Relaxed point defects in In2Al4O9 (P-3c1)

Each is one defect in a periodic cell, named by the atoms that it adds and removes. Nearby atoms may have rearranged, and its site needn't be the most stable one. Unless it was free, the lattice is the bulk crystal's, which may come from another functional.

One interstitial Cu atom (Al24CuIn12O54), relaxed in r2SCAN with the lattice free:
91
Lattice="-0.0431 -0.0314 -13.8231 7.483 4.3216 -13.7889 7.5724 -4.3271 13.8371" pbc="T T T"
In 7.463 4.251 -22.627
O 8.533 2.61 -21.899
Al 9.957 2.778 -20.565
Al 4.961 2.851 -20.583
O 6.604 2.569 -19.667
In 7.476 4.264 -18.831
Al 7.472 1.371 -18.233
O 5.805 1.411 -17.289
O 10.837 1.402 -17.272
O 8.304 2.866 -17.3
Al 9.958 2.785 -16.45
Al 5.079 2.896 -16.428
Al 2.514 1.44 -16.202
O 3.99 1.584 -14.934
O 9.122 1.804 -14.949
O 6.371 2.65 -14.943
Al 7.503 1.427 -14.006
Al 2.49 1.43 -13.725
O 3.058 0.045 -12.666
O 8.123 0.093 -12.742
O 13.142 0.091 -12.682
O 6.046 1.561 -12.747
O 11.066 1.558 -12.689
O 8.354 2.623 -12.74
In -0.019 -0.031 -11.864
In 4.995 -0.033 -11.86
In 10.021 -0.033 -11.835
Al 7.508 1.418 -11.206
Al 2.484 1.426 -11.072
O 1.639 -0.041 -10.375
O 6.672 -0.045 -10.398
O 4.172 1.412 -10.37
O 9.182 1.428 -10.379
O 6.657 2.865 -10.38
O 11.692 -0.022 -10.349
In 5.029 -0.016 -8.842
In 9.968 -0.017 -8.803
O 3.09 -0.176 -8.155
O 11.093 -1.622 -8.138
O 8.005 -0.126 -8.098
O 5.874 1.731 -8.078
O 6.02 -1.647 -8.019
O 13.123 -0.129 -7.979
O 10.883 1.66 -7.98
Al 2.484 1.423 -7.27
Al 7.485 1.412 -7.151
Al 12.517 1.417 -7.091
Al 7.443 -1.43 -6.767
O 9.147 -1.563 -6.161
O 1.769 0.005 -6.157
O 3.962 1.572 -6.041
O 4.124 -1.72 -5.806
O 6.839 0.101 -5.83
O 11.933 0.08 -5.781
O 8.95 1.52 -5.816
In 4.866 0.084 -4.964
In 10.023 -0.133 -4.939
Al 5.016 -2.885 -4.392
O 5.833 -1.446 -3.469
O 8.367 -0.009 -3.463
O 13.402 0.021 -3.448
O 3.313 -0.005 -3.258
O 8.407 -2.816 -3.152
O 10.922 -1.459 -3.215
Al 7.449 -1.369 -2.596
In 5.085 -0.068 -1.876
In 14.989 -0.011 -1.849
In 10.093 0.092 -1.846
O 6.693 -2.588 -1.059
O 3.96 -1.625 -1.059
O 7.05 -0.133 -1.119
O 1.917 0.086 -1.105
O 9.192 -1.65 -1.031
O 12.012 -0.121 -1.026
Al 5.046 -2.894 -0.163
Al 2.551 -1.456 0.222
Al 7.549 -1.456 0.25
Al 12.579 -1.419 0.272
O 5.895 -1.706 1.113
O 8.593 -2.707 1.196
O 10.976 -1.727 1.191
Al 5.043 -2.903 2.612
O 6.7 -2.91 3.45
O 4.208 -1.466 3.441
O 9.221 -1.434 3.47
Al 7.539 -1.48 4.32
Al 2.547 -1.447 4.306
Al 12.548 -1.444 4.335
O 8.373 -2.627 5.678
O 6.5 -2.731 8.019
Cu 9.615 -2.886 9.081
